Relaxed point defects in In7ScO12 (C2/c)

Each is one defect in a periodic cell, named by the atoms that it adds and removes. Nearby atoms may have rearranged, and its site needn't be the most stable one. Unless it was free, the lattice is the bulk crystal's, which may come from another functional.

One O vacancy (In28O47Sc4, charge +2), relaxed in r2SCAN:
79
Lattice="7.1515 0 -7.1663 -7.1547 0 -7.1639 0 10.125 0" pbc="T T T"
O 0.342 1.528 -12.774
In 1.549 7.58 -12.745
O -0.308 8.795 -12.622
In -1.8 7.266 -12.484
O 0.04 5.973 -12.409
In 2.095 2.42 -12.148
O -1.976 3.741 -11.035
O 1.999 8.72 -11.015
In 0.259 10.122 -10.979
O 1.625 4.067 -10.822
In -3.548 10.1 -10.76
O -1.598 0.984 -10.731
Sc 3.601 10.097 -10.719
In -0.263 5.052 -10.499
O -1.99 6.458 -10.456
O 1.939 1.28 -10.359
In -2.028 2.515 -9.183
In 5.094 7.62 -9.219
O -3.877 1.308 -9.066
O 3.857 3.662 -9.128
O 3.258 6.414 -9.065
O -3.293 8.694 -9.108
O -0.042 9.211 -9.096
In -5.355 7.914 -8.953
In 1.783 2.861 -8.932
O 0.343 6.408 -8.88
In 1.794 7.966 -8.944
O -0.277 3.653 -8.796
O 3.641 9.21 -8.803
O -3.664 4.064 -8.74
In -1.499 7.626 -8.73
O 1.638 1.316 -7.493
O -5.516 6.271 -7.458
O -1.603 1.391 -7.439
In 3.779 5.076 -7.406
O 5.511 6.539 -7.426
In -3.313 10.083 -7.394
O 5.23 0.991 -7.197
In 0.026 5.073 -7.163
Sc 6.979 5.239 -7.209
O -1.887 6.067 -7.239
Sc 0.007 10.118 -7.162
O 1.937 4.083 -7.11
O -5.203 9.099 -7.108
In -3.727 5.19 -6.98
In 3.33 0.015 -6.921
O 1.597 8.723 -6.888
O 5.523 3.783 -6.842
O -1.62 8.802 -6.829
In 1.512 2.504 -5.646
O -3.616 0.885 -5.496
O -3.424 3.694 -5.452
O -0.373 3.721 -5.453
O 3.535 5.989 -5.503
O 0.292 6.465 -5.511
In -1.801 2.159 -5.4
In 5.347 2.229 -5.373
In -1.735 7.275 -5.366
O 3.901 8.781 -5.284
O 0.045 0.923 -5.233
O 3.298 1.419 -5.208
O -3.807 6.488 -5.225
In 2.039 7.6 -5.131
O 1.988 3.685 -3.942
O -1.926 8.798 -3.909
In 0.261 5.068 -3.808
In -3.592 5.071 -3.597
Sc 3.573 5.084 -3.596
O 1.642 9.149 -3.627
O -1.622 5.995 -3.507
In -0.245 10.105 -3.36
O -1.983 1.43 -3.318
O 1.943 6.375 -3.227
In 1.807 2.782 -2.045
O 0.096 4.106 -1.821
O 0.329 1.338 -1.704
O -0.265 8.691 -1.636
In -1.533 2.533 -1.541
In 0.007 10.108 -0.007

One O vacancy (In28O47Sc4, charge +1, atomic moments summing to 0.6 μB), relaxed in r2SCAN:
79
Lattice="7.1515 0 -7.1663 -7.1547 0 -7.1639 0 10.125 0" pbc="T T T"
O 0.291 1.467 -12.754
In 1.547 7.581 -12.75
O -0.314 8.785 -12.624
In -1.799 7.258 -12.491
O 0.04 5.984 -12.401
O -1.964 3.739 -11.053
In 0.263 0.011 -10.987
O 1.996 8.725 -11.017
O 1.632 4.088 -10.818
In -3.561 10.107 -10.754
O -1.611 0.976 -10.719
In -0.257 5.049 -10.504
O -1.991 6.455 -10.459
O 1.941 1.326 -10.434
In -2.029 2.517 -9.188
In 5.096 7.62 -9.212
O -3.879 1.315 -9.063
O 3.859 3.659 -9.116
O 3.26 6.417 -9.053
O -3.296 8.694 -9.107
O -0.045 9.21 -9.103
In 1.787 2.859 -8.96
In -5.355 7.907 -8.951
In 1.791 7.964 -8.954
O 0.335 6.409 -8.872
O -0.274 3.65 -8.801
O -3.594 4.094 -8.766
O 3.631 9.215 -8.817
In -1.511 7.614 -8.723
O 1.638 1.319 -7.506
O -5.514 6.289 -7.467
O -1.591 1.394 -7.44
In 3.789 5.067 -7.403
O 5.535 6.514 -7.426
In -3.318 10.097 -7.396
O 5.213 0.982 -7.212
In 0.013 5.064 -7.163
Sc 7.021 5.194 -7.187
O -1.914 6.054 -7.228
Sc 0.005 10.121 -7.169
O 1.937 4.08 -7.112
O -5.205 9.103 -7.111
In 3.324 0.01 -6.929
In -3.761 5.126 -6.943
O 1.594 8.719 -6.893
O 5.516 3.772 -6.837
O -1.62 8.802 -6.833
In 1.525 2.51 -5.63
O -3.615 0.901 -5.509
O -0.343 3.715 -5.453
O 3.531 5.983 -5.504
O 0.286 6.464 -5.515
In -1.789 2.157 -5.389
In 5.353 2.215 -5.376
O -3.32 3.712 -5.364
In -1.75 7.273 -5.367
O 3.897 8.778 -5.284
O 0.056 0.917 -5.237
O 3.3 1.413 -5.217
O -3.816 6.491 -5.217
In -5.1 2.499 -5.126
In 2.036 7.595 -5.134
O 1.984 3.655 -3.883
O -1.932 8.805 -3.91
In 0.263 5.061 -3.805
In -3.58 5.068 -3.587
Sc 3.575 5.067 -3.594
O 1.638 9.142 -3.629
Sc -3.564 10.124 -3.576
O -1.615 6.014 -3.506
In -0.245 10.111 -3.356
O -1.978 1.422 -3.314
O 1.945 6.372 -3.236
In 1.81 2.831 -1.896
O 0.048 4.126 -1.841
O 0.327 1.339 -1.705
O -0.266 8.692 -1.638
In -1.531 2.532 -1.542
In 0.002 10.109 -0.008

One Sc vacancy (In28O48Sc3, charge -3), loosely relaxed in r2SCAN:
79
Lattice="7.1515 0 -7.1663 -7.1547 0 -7.1639 0 10.125 0" pbc="T T T"
O 0.258 1.422 -12.676
O -0.336 8.828 -12.645
In -1.742 7.187 -12.548
O 0.085 6.181 -12.172
O -1.92 3.742 -11.066
O 1.986 8.735 -11.053
In 0.249 10.123 -11.011
O 1.622 4.063 -10.81
O -1.632 0.979 -10.689
Sc -3.576 5.061 -10.747
In -3.576 10.123 -10.747
In -0.252 5.063 -10.514
O 1.941 1.312 -10.42
O -2.049 6.474 -10.424
In -2.059 2.559 -9.199
O 3.827 3.649 -9.159
In 5.105 7.596 -9.183
O -3.902 1.366 -9.079
O 3.195 6.405 -9.105
O -3.29 8.75 -9.101
O -0.06 9.207 -9.101
In 1.81 2.874 -8.967
In 1.771 7.951 -8.997
O -3.488 4.16 -8.851
In -5.36 7.911 -8.942
O -0.268 3.645 -8.802
O 0.295 6.424 -8.828
O 3.585 9.21 -8.837
In 5.631 2.578 -8.67
In -1.569 7.581 -8.693
O 1.637 1.314 -7.505
O -5.275 6.501 -7.479
In -3.336 0.034 -7.409
O -1.583 1.411 -7.437
In 3.898 5.083 -7.404
O 5.322 6.66 -7.391
O 5.205 0.896 -7.228
In 0.001 5.06 -7.166
O -1.952 6.011 -7.191
In -7.153 10.122 -7.164
Sc 0.001 10.123 -7.166
O 1.954 4.109 -7.139
O -5.203 9.225 -7.103
O -5.323 3.462 -6.94
O 5.274 3.619 -6.851
In -3.897 5.038 -6.927
O 1.584 8.71 -6.893
In 3.338 10.086 -6.921
O -1.635 8.807 -6.826
In -5.63 7.543 -5.66
In 1.57 2.539 -5.637
O -3.584 0.91 -5.493
O -0.293 3.697 -5.502
O 3.489 5.961 -5.479
O 0.27 6.475 -5.528
In 5.361 2.209 -5.388
In -1.809 7.246 -5.363
In -1.768 2.17 -5.333
O 3.904 8.755 -5.25
O 0.062 0.913 -5.23
O 3.291 1.37 -5.229
O -3.193 3.716 -5.227
O -3.826 6.472 -5.171
In -5.104 2.524 -5.148
In 2.06 7.562 -5.131
O 2.051 3.648 -3.907
O -1.939 8.808 -3.911
In 0.255 5.057 -3.815
In -3.574 5.06 -3.582
O 1.634 9.142 -3.64
Sc -3.575 10.123 -3.582
O -1.62 6.058 -3.521
O -1.985 1.385 -3.278
O 1.921 6.379 -3.264
In -0.247 10.123 -3.319
O -0.084 3.939 -2.159
In 1.743 2.933 -1.782
O 0.337 1.292 -1.684
O -0.257 8.699 -1.654

One Sc vacancy (In28O48Sc3, charge -2, atomic moments summing to 0.9 μB), relaxed in r2SCAN:
79
Lattice="7.1515 0 -7.1663 -7.1547 0 -7.1639 0 10.125 0" pbc="T T T"
In 1.517 7.555 -12.793
O 0.261 1.418 -12.681
O -0.336 8.825 -12.641
In -1.785 2.206 -12.537
In -1.753 7.192 -12.547
O 0.078 6.163 -12.196
O -1.922 3.743 -11.073
In 0.25 0.002 -10.998
O 1.986 8.734 -11.04
O 1.626 4.07 -10.806
O -1.631 0.978 -10.686
Sc -3.577 5.06 -10.747
In -3.576 10.123 -10.747
In -0.253 5.063 -10.507
O 1.941 1.315 -10.418
O -2.039 6.473 -10.433
In -2.056 2.554 -9.196
In 5.109 7.598 -9.192
O -3.903 1.36 -9.073
O 3.832 3.648 -9.142
O 3.206 6.409 -9.101
O -3.301 8.737 -9.101
O -0.061 9.206 -9.098
In 1.801 2.87 -8.962
In 1.773 7.957 -8.983
O -0.27 3.646 -8.802
O -3.491 4.158 -8.846
O 0.302 6.423 -8.832
O 3.599 9.212 -8.83
In -1.561 7.585 -8.699
O 1.639 1.315 -7.5
O -5.312 6.485 -7.466
In -3.333 0.023 -7.408
O -1.585 1.408 -7.438
In 3.872 5.091 -7.409
O 5.343 6.635 -7.397
O 5.205 0.935 -7.228
In 0.001 5.06 -7.165
O -1.953 6.016 -7.197
In -7.153 10.123 -7.164
Sc 0.001 10.123 -7.166
O 1.954 4.105 -7.133
O -5.205 9.186 -7.103
O -5.342 3.486 -6.933
O 5.317 3.638 -6.864
In -3.871 5.03 -6.921
O 1.587 8.713 -6.892
In 3.334 10.097 -6.922
O -1.637 8.806 -6.83
In 1.562 2.535 -5.631
O -3.598 0.909 -5.5
O -0.301 3.698 -5.498
O 3.492 5.963 -5.483
O 0.271 6.474 -5.529
In -1.799 7.251 -5.368
In -1.771 2.163 -5.348
O 3.905 8.761 -5.257
O 0.062 0.914 -5.232
O 3.302 1.384 -5.229
O -3.204 3.712 -5.23
O -3.83 6.473 -5.188
In -5.108 2.522 -5.139
In 2.057 7.566 -5.134
O 2.04 3.648 -3.897
O -1.939 8.805 -3.912
In 0.255 5.057 -3.823
In -3.574 5.06 -3.582
O 1.633 9.143 -3.644
Sc -3.575 10.123 -3.582
O -1.624 6.05 -3.525
O -1.985 1.386 -3.29
O 1.923 6.378 -3.257
In -0.248 10.119 -3.332
O -0.076 3.957 -2.135
In 1.754 2.928 -1.784
In 1.786 7.916 -1.793
O 0.337 1.296 -1.689
O -0.26 8.703 -1.649
In -1.515 2.566 -1.537

One In vacancy (In27O48Sc4, charge -3), loosely relaxed in r2SCAN:
79
Lattice="7.1515 0 -7.1663 -7.1547 0 -7.1639 0 10.125 0" pbc="T T T"
In -0.005 10.118 -14.326
Sc 0.005 5.073 -14.25
In 1.5 7.549 -12.759
O 0.281 1.414 -12.703
O -0.338 8.803 -12.625
In -1.796 2.209 -12.53
O 0.061 6.03 -12.496
In -1.745 7.16 -12.457
In 2.027 2.565 -12.269
O -2.19 3.63 -11.111
In 0.266 0.008 -10.992
O 1.998 8.714 -11.023
O 1.703 4.042 -10.818
In 3.522 5.058 -10.754
Sc 3.565 0.002 -10.746
O -1.619 0.945 -10.705
Sc -3.496 5.08 -10.735
In -3.551 10.107 -10.749
O -2.234 6.633 -10.466
O 1.948 1.283 -10.398
In -2.013 2.594 -9.236
In 5.115 7.581 -9.204
O -3.899 1.362 -9.068
O 3.867 3.644 -9.1
O 3.267 6.42 -9.056
O -3.303 8.748 -9.072
O -0.045 9.249 -9.101
In 1.711 2.928 -9.004
In -5.337 7.912 -8.966
In 1.777 7.947 -8.942
O -3.549 4.149 -8.797
In -1.509 7.549 -8.755
O 3.631 9.199 -8.816
O 0.334 6.527 -8.679
O -0.28 3.473 -8.591
O 1.651 1.331 -7.51
O -5.483 6.375 -7.53
O 5.551 6.47 -7.456
In -3.329 -0.001 -7.402
O -1.637 1.363 -7.438
In 3.843 5.055 -7.412
Sc -0.004 0.017 -7.196
O 5.208 0.973 -7.224
In -0.013 5.052 -7.24
O -1.974 6.034 -7.206
O 1.974 4.1 -7.106
O -5.217 9.141 -7.099
In 3.316 0.003 -6.924
O -5.563 3.641 -6.901
In -3.834 5.067 -6.93
O 1.591 8.754 -6.862
O 5.531 3.73 -6.848
O -1.622 8.8 -6.834
In 1.547 2.549 -5.638
O -3.644 0.923 -5.503
O -0.324 3.714 -5.471
O 3.518 5.977 -5.543
O 0.268 6.467 -5.531
In -1.782 2.171 -5.407
In -1.78 7.249 -5.392
O -3.22 3.718 -5.32
O 3.918 8.76 -5.298
O 0.053 0.925 -5.24
O 3.281 1.376 -5.226
O -3.847 6.492 -5.224
In 2.06 7.561 -5.144
O 1.947 3.657 -3.863
O -1.933 8.799 -3.914
In 0.25 5.058 -3.832
O 1.64 9.155 -3.64
O -1.65 6.02 -3.543
In -0.245 10.12 -3.356
O -1.976 1.401 -3.319
O 1.891 6.387 -3.27
O -0.056 4.137 -1.937
In 1.795 2.917 -1.813
O 0.329 1.341 -1.702
In -1.523 2.551 -1.557
O -0.266 8.711 -1.648

One In vacancy (In27O48Sc4, charge -2, atomic moments summing to 0.9 μB), loosely relaxed in r2SCAN:
79
Lattice="7.1515 0 -7.1663 -7.1547 0 -7.1639 0 10.125 0" pbc="T T T"
Sc 0.003 5.059 -14.273
In 1.513 7.561 -12.761
O 0.273 1.404 -12.703
O -0.334 8.78 -12.627
O 0.072 6.008 -12.473
In -1.756 7.159 -12.446
O -2.174 3.644 -11.112
In 0.259 0.002 -10.992
O 1.997 8.722 -11.02
O 1.702 4.043 -10.818
In -3.556 10.101 -10.752
O -1.624 0.947 -10.709
Sc -3.514 5.081 -10.729
In 3.545 5.085 -10.749
O -2.226 6.619 -10.458
O 1.952 1.304 -10.416
In -2.041 2.579 -9.251
In 5.121 7.59 -9.191
O -3.904 1.353 -9.065
O 3.853 3.651 -9.115
O -3.299 8.74 -9.077
O -0.044 9.248 -9.099
In 1.745 2.898 -8.983
O 3.275 6.421 -9.044
In -5.339 7.912 -8.963
In 1.777 7.95 -8.941
O -3.552 4.14 -8.792
O 3.629 9.201 -8.818
O -0.273 3.504 -8.663
O 0.334 6.516 -8.699
In -1.508 7.556 -8.75
O 1.646 1.33 -7.507
O -5.497 6.375 -7.518
In -3.324 0.001 -7.409
O -1.615 1.399 -7.45
In 3.835 5.057 -7.401
O 5.563 6.468 -7.432
Sc -0.001 0.012 -7.187
O 5.206 0.971 -7.226
In -0.005 5.074 -7.23
O -1.971 6.035 -7.2
In 7.148 10.112 -7.165
O 1.962 4.091 -7.115
O -5.212 9.144 -7.101
O -5.566 3.642 -6.899
O 5.519 3.728 -6.859
In -3.835 5.07 -6.929
O 1.591 8.753 -6.863
In 3.32 10.122 -6.923
O -1.627 8.811 -6.837
In 1.545 2.542 -5.628
O -3.63 0.925 -5.513
O -0.328 3.72 -5.488
O 3.513 5.974 -5.536
O 0.269 6.474 -5.527
In -1.783 2.176 -5.397
In 5.354 2.206 -5.373
In -1.777 7.26 -5.389
O -3.242 3.719 -5.291
O 3.918 8.757 -5.297
O 0.048 0.93 -5.24
O 3.283 1.377 -5.227
O -3.846 6.491 -5.22
In -5.126 2.538 -5.133
In 2.057 7.566 -5.138
O 1.948 3.657 -3.862
O -1.931 8.802 -3.911
In 0.251 5.061 -3.832
O 1.638 9.153 -3.639
Sc -3.577 10.122 -3.583
O -1.639 6.034 -3.535
In -0.243 10.12 -3.356
O -1.98 1.404 -3.319
O 1.893 6.385 -3.263
O -0.062 4.132 -1.94
In 1.788 2.908 -1.814
O 0.326 1.34 -1.701
In -1.528 2.543 -1.561
O -0.264 8.709 -1.646

One interstitial O atom (In28O49Sc4, charge -2), loosely relaxed in r2SCAN:
81
Lattice="7.1515 0 -7.1663 -7.1547 0 -7.1639 0 10.125 0" pbc="T T T"
O 0.258 1.416 -12.685
O -0.312 8.776 -12.629
In -1.789 7.235 -12.535
O 0.088 6.01 -12.396
In 0.23 0.032 -10.994
O -1.762 3.711 -10.988
O 1.992 8.733 -11.02
O 1.646 4.1 -10.81
Sc 3.574 0.012 -10.728
O -1.666 0.962 -10.702
In 3.588 5.057 -10.718
In -3.59 10.081 -10.709
In -0.243 5.072 -10.503
O -1.998 6.435 -10.517
O 1.939 1.332 -10.415
In -2.042 2.533 -9.19
In 5.096 7.574 -9.164
O 3.874 3.634 -9.083
O -3.325 8.684 -9.089
O -0.055 9.224 -9.106
O -3.904 1.316 -9.005
In 1.759 2.891 -8.966
O 3.257 6.405 -9.035
In 1.788 7.951 -8.953
In -5.364 2.891 -8.927
O -3.521 4.109 -8.859
O 0.296 6.451 -8.892
O -0.302 3.645 -8.776
In -1.554 7.596 -8.771
O 3.617 9.202 -8.805
O 1.639 1.349 -7.502
O -5.464 6.385 -7.493
O -1.598 1.399 -7.428
O 5.578 6.431 -7.429
In -3.328 10.108 -7.383
O 1.816 4.228 -7.314
In 3.845 4.942 -7.285
Sc 0.011 0.034 -7.151
O 5.173 0.968 -7.209
Sc -7.122 5.068 -7.171
In -0.053 5.093 -7.181
O -1.969 6.068 -7.239
In 7.132 0.009 -7.147
O -5.217 9.145 -7.115
In -3.802 5.046 -6.966
O -5.504 3.658 -6.887
O 5.798 3.671 -6.89
O 1.565 8.725 -6.897
In 3.306 10.104 -6.898
O -1.635 8.808 -6.847
In 1.681 2.64 -5.656
O 3.586 3.661 -5.585
O 3.492 6.18 -5.588
In -5.602 7.589 -5.611
O -3.619 0.92 -5.496
O -0.301 3.726 -5.491
O 0.23 6.504 -5.529
In -1.747 2.174 -5.366
In 5.205 2.26 -5.384
In -1.802 7.279 -5.373
O -3.229 3.708 -5.269
O 3.927 8.779 -5.256
O 0.055 0.924 -5.234
O 3.163 1.185 -5.158
O -3.84 6.462 -5.216
In -5.121 2.526 -5.135
In 2.023 7.604 -5.129
Sc 3.577 4.851 -3.886
O -1.954 8.809 -3.899
In 0.252 5.067 -3.816
O 1.837 3.585 -3.74
O 1.597 9.109 -3.605
O -1.635 6.047 -3.528
In -0.248 0 -3.346
O -1.977 1.405 -3.298
O 1.948 6.341 -3.299
O -0.062 4.18 -1.93
In 1.779 7.869 -1.812
O 0.327 1.331 -1.683
O -0.294 8.702 -1.621
In -1.5 2.542 -1.542

One interstitial O atom (In28O49Sc4, charge -1, atomic moments summing to 0.9 μB), loosely relaxed in r2SCAN:
81
Lattice="7.1515 0 -7.1663 -7.1547 0 -7.1639 0 10.125 0" pbc="T T T"
O 0.268 1.411 -12.69
O -0.314 8.778 -12.629
In -1.788 7.242 -12.534
O 0.074 6.002 -12.397
In 0.244 0.019 -10.989
O -1.845 3.701 -11.03
O 1.993 8.725 -11.021
O 1.637 4.092 -10.803
Sc 3.578 0.004 -10.737
O -1.643 0.967 -10.693
In 3.579 5.059 -10.733
In -3.573 10.089 -10.713
In -0.252 5.066 -10.514
O -2.002 6.427 -10.513
O 1.943 1.325 -10.414
In -2.047 2.528 -9.184
In 5.103 7.586 -9.178
O 3.863 3.639 -9.086
O -3.314 8.686 -9.097
O -0.054 9.21 -9.105
O -3.901 1.32 -9.013
In 1.776 2.875 -8.962
O 3.259 6.403 -9.039
In 1.789 7.95 -8.954
In -5.37 2.885 -8.916
O -3.522 4.118 -8.857
O 0.306 6.431 -8.886
O -0.287 3.654 -8.799
In -1.549 7.589 -8.761
O 3.621 9.199 -8.81
O 1.648 1.348 -7.487
O -5.474 6.383 -7.498
O -1.59 1.402 -7.43
In 3.877 5.002 -7.351
O 5.583 6.453 -7.43
In -3.324 10.106 -7.387
Sc 0.005 0.019 -7.16
O 5.183 0.966 -7.221
O 1.861 4.184 -7.23
Sc -7.12 5.069 -7.171
In -0.041 5.087 -7.174
O -1.962 6.057 -7.237
In 7.143 10.123 -7.157
O -5.212 9.142 -7.115
In -3.806 5.05 -6.959
O -5.517 3.659 -6.884
O 5.732 3.69 -6.881
O 1.572 8.729 -6.899
In 3.314 10.108 -6.911
O -1.632 8.805 -6.847
In 1.61 2.574 -5.612
O 3.526 3.722 -5.568
O 3.488 6.151 -5.587
In -5.603 7.588 -5.613
O -3.619 0.918 -5.502
O -0.311 3.722 -5.491
O 0.238 6.493 -5.527
In -1.761 2.17 -5.369
In 5.29 2.216 -5.398
In -1.802 7.274 -5.375
O -3.236 3.709 -5.272
O 3.913 8.781 -5.265
O 0.057 0.918 -5.233
O 3.243 1.259 -5.166
O -3.844 6.463 -5.222
In -5.112 2.523 -5.134
In 2.013 7.613 -5.132
O -1.947 8.808 -3.906
Sc 3.539 4.92 -3.8
In 0.233 5.065 -3.81
O 1.832 3.59 -3.736
O 1.614 9.13 -3.613
O -1.643 6.045 -3.528
O -1.978 1.404 -3.305
O 1.94 6.352 -3.295
In -0.248 10.122 -3.343
O -0.073 4.175 -1.92
In 1.786 7.883 -1.808
O 0.325 1.332 -1.683
In -1.506 2.539 -1.554
O -0.283 8.7 -1.63

One interstitial Sc atom (In28O48Sc5, charge +3), loosely relaxed in r2SCAN:
81
Lattice="7.1515 0 -7.1663 -7.1547 0 -7.1639 0 10.125 0" pbc="T T T"
In 1.533 7.58 -12.784
O 0.409 1.308 -12.726
O -0.326 8.762 -12.647
In -1.507 2.031 -12.542
O 0.019 5.96 -12.413
O -2.081 3.762 -11.097
O 1.991 8.7 -11.032
In 0.304 10.074 -10.985
In -3.553 0.002 -10.753
O 1.634 4.071 -10.803
O -1.587 0.973 -10.709
In -0.2 5.087 -10.497
O -1.92 6.511 -10.453
O 1.949 1.304 -10.411
Sc -3.564 5.371 -10.304
In -2.032 2.524 -9.18
O 3.237 6.482 -9.207
O -3.888 1.357 -9.091
O 3.846 3.68 -9.137
O -3.288 8.693 -9.132
O -0.057 9.188 -9.11
In 1.809 2.83 -8.966
In 1.783 7.99 -8.971
In -5.378 2.863 -8.913
In -5.373 7.98 -8.943
O -0.248 3.651 -8.811
O 0.36 6.393 -8.82
O 3.637 9.216 -8.827
O -3.547 4.112 -8.738
In -1.499 7.611 -8.671
In 3.816 5.255 -7.663
O 1.611 1.305 -7.488
O -1.591 1.394 -7.454
O -5.543 6.366 -7.521
O 5.53 6.489 -7.468
In -3.326 10.107 -7.416
O 5.245 0.958 -7.208
In -0.006 5.04 -7.152
O -1.957 6.007 -7.235
Sc -0.04 10.071 -7.207
O -5.19 9.129 -7.114
In 3.333 0.014 -6.963
O 2.102 4.037 -6.965
O -5.625 3.652 -6.864
In -3.862 5.07 -6.875
O 1.599 8.725 -6.903
O -1.646 8.787 -6.839
O 5.301 3.732 -6.713
In 1.28 2.317 -5.607
O -3.639 0.899 -5.532
O -0.34 3.671 -5.454
O 3.563 5.872 -5.45
O 0.299 6.434 -5.535
In -1.855 2.129 -5.385
Sc 3.57 3.793 -5.379
In -1.788 7.249 -5.387
In 5.373 7.242 -5.387
O 3.332 1.62 -5.264
O -3.259 3.703 -5.302
O 3.881 8.787 -5.297
O -0.069 0.804 -5.25
O -3.856 6.482 -5.241
In -5.075 2.512 -5.124
In 2.002 7.629 -5.135
O 2.081 3.73 -3.929
O -1.942 8.796 -3.94
In 0.237 5.062 -3.818
In -3.572 5.054 -3.652
O 1.645 9.206 -3.651
Sc -3.576 10.106 -3.605
O -1.627 6.02 -3.546
O -2.006 1.402 -3.311
In -0.285 10.099 -3.33
O 1.897 6.44 -3.238
In -2.028 7.636 -2.096
O -0.057 4.106 -1.925
O 0.31 1.341 -1.708
O -0.266 8.697 -1.658
In -1.565 2.515 -1.572
Sc 0.005 5.08 -0.006
In 0.031 10.069 -0.039

One interstitial In atom (In29O48Sc4, charge +3), loosely relaxed in r2SCAN:
81
Lattice="7.1515 0 -7.1663 -7.1547 0 -7.1639 0 10.125 0" pbc="T T T"
In 1.537 7.581 -12.783
O 0.431 1.297 -12.728
O -0.324 8.764 -12.647
In -1.474 2.025 -12.529
O 0.022 5.969 -12.414
O -2.017 3.743 -11.083
O 1.997 8.701 -11.031
In 0.311 10.071 -10.984
O 1.638 4.073 -10.804
O -1.584 0.959 -10.707
In -3.553 10.12 -10.748
In -0.197 5.087 -10.501
O -1.929 6.509 -10.459
O 1.95 1.309 -10.403
Sc -3.562 5.37 -10.308
In -2.024 2.518 -9.178
O 3.234 6.495 -9.226
O -3.883 1.352 -9.083
O 3.849 3.69 -9.126
O -3.29 8.688 -9.131
O -0.059 9.189 -9.11
In 1.807 2.838 -8.961
In 1.78 7.994 -8.971
In -5.378 2.857 -8.912
In -5.372 7.974 -8.945
O -0.248 3.654 -8.809
O 0.355 6.397 -8.827
O 3.638 9.222 -8.82
O -3.542 4.113 -8.749
In -1.502 7.61 -8.676
In 3.811 5.283 -7.677
O 1.608 1.315 -7.476
O -1.59 1.393 -7.45
O -5.54 6.364 -7.525
O 5.54 6.492 -7.48
In -3.328 10.104 -7.412
O 5.243 0.964 -7.191
In -0.015 5.044 -7.154
Sc -7.143 5.083 -7.174
O -1.959 6.009 -7.24
Sc -0.042 10.07 -7.208
O -5.19 9.125 -7.116
In 3.331 0.016 -6.954
O 2.067 4.066 -7.007
O -5.616 3.651 -6.867
In -3.859 5.069 -6.88
O 1.596 8.728 -6.905
O -1.648 8.786 -6.841
O 5.352 3.726 -6.73
In 1.251 2.306 -5.591
O -3.641 0.896 -5.527
O -0.354 3.67 -5.463
O 3.553 5.93 -5.492
O 0.29 6.436 -5.531
In -1.861 2.125 -5.382
In 3.567 3.772 -5.401
In 5.374 7.249 -5.394
In -1.791 7.252 -5.389
O -3.257 3.704 -5.304
O 3.88 8.79 -5.295
O -0.089 0.787 -5.248
O 3.305 1.57 -5.245
O -3.854 6.481 -5.245
In -5.071 2.515 -5.122
In 1.998 7.628 -5.14
O 2.021 3.69 -3.902
O -1.944 8.8 -3.941
In 0.228 5.057 -3.818
In -3.571 5.054 -3.656
O 1.641 9.198 -3.648
Sc -3.577 10.11 -3.599
O -1.629 6.021 -3.546
O -2.008 1.406 -3.304
In -0.286 10.099 -3.325
O 1.902 6.428 -3.242
In -2.03 7.641 -2.102
O -0.06 4.108 -1.92
O 0.308 1.338 -1.703
O -0.266 8.695 -1.657
In -1.563 2.52 -1.564
In 0.031 10.066 -0.039

One interstitial In atom (In29O48Sc4, charge +1), loosely relaxed in r2SCAN:
81
Lattice="7.1515 0 -7.1663 -7.1547 0 -7.1639 0 10.125 0" pbc="T T T"
In 1.515 7.59 -12.808
O 0.288 1.43 -12.715
O -0.344 8.785 -12.64
In -1.778 2.167 -12.534
O 0.051 5.992 -12.415
O 2.017 8.838 -11.184
O -1.983 3.763 -11.125
In 0.25 0.061 -11.041
O 1.65 4.093 -10.784
In -3.535 0.046 -10.714
O -1.615 0.995 -10.695
Sc -3.58 5.068 -10.731
In -0.256 5.04 -10.558
O -1.983 6.468 -10.509
O 1.953 1.329 -10.423
In 1.785 8.13 -9.256
In -2.079 2.522 -9.229
In 5.108 7.606 -9.172
O 3.888 3.617 -9.091
O -3.289 8.726 -9.107
O -0.048 9.233 -9.147
O -3.891 1.364 -9.02
In 1.806 2.841 -8.961
In -5.356 2.897 -8.96
O 3.176 6.419 -8.951
O -0.29 3.585 -8.884
In -5.356 7.961 -8.89
O 3.616 9.222 -8.853
O -3.507 4.167 -8.82
O 0.336 6.413 -8.835
In -1.535 7.618 -8.747
O 1.648 1.304 -7.476
O -5.508 6.391 -7.496
O -1.562 1.419 -7.444
In 4.097 4.84 -7.359
O 5.58 6.429 -7.439
In -3.314 10.12 -7.397
In -7.144 0.006 -7.166
Sc -0.012 0.011 -7.181
O 5.208 0.956 -7.229
Sc -7.082 5.066 -7.171
O -2.036 6.089 -7.232
In 1.774 6.318 -7.178
O 1.9 4.127 -7.124
In -0.486 4.71 -7.145
O -5.198 9.169 -7.097
O -5.538 3.653 -6.902
In -3.876 5.072 -6.908
O 1.615 8.58 -6.912
In 3.34 10.116 -6.937
O 5.701 3.65 -6.823
O -1.606 8.808 -6.849
In 1.544 2.489 -5.573
O 3.43 6.009 -5.621
O 0.292 6.439 -5.565
O -3.624 0.937 -5.53
In -1.803 2.116 -5.362
O -0.336 3.644 -5.363
In -1.833 7.294 -5.367
In 5.355 7.25 -5.395
O -3.225 3.723 -5.292
O 0.062 0.863 -5.242
O 3.317 1.408 -5.219
O -3.877 6.479 -5.183
O 3.877 8.794 -5.242
In -5.103 2.541 -5.14
In 1.996 7.797 -4.868
O 1.998 3.686 -3.858
O -1.945 8.816 -3.904
In 0.256 5.084 -3.788
Sc -3.544 0.055 -3.615
In -3.561 5.05 -3.572
O -1.637 6.063 -3.523
O 1.649 9.291 -3.489
In -0.28 0.002 -3.32
O -1.976 1.412 -3.313
O 1.937 6.427 -3.22
O -0.039 4.147 -1.929
O 0.348 1.344 -1.701
In -1.475 2.496 -1.567
O -0.283 8.705 -1.619
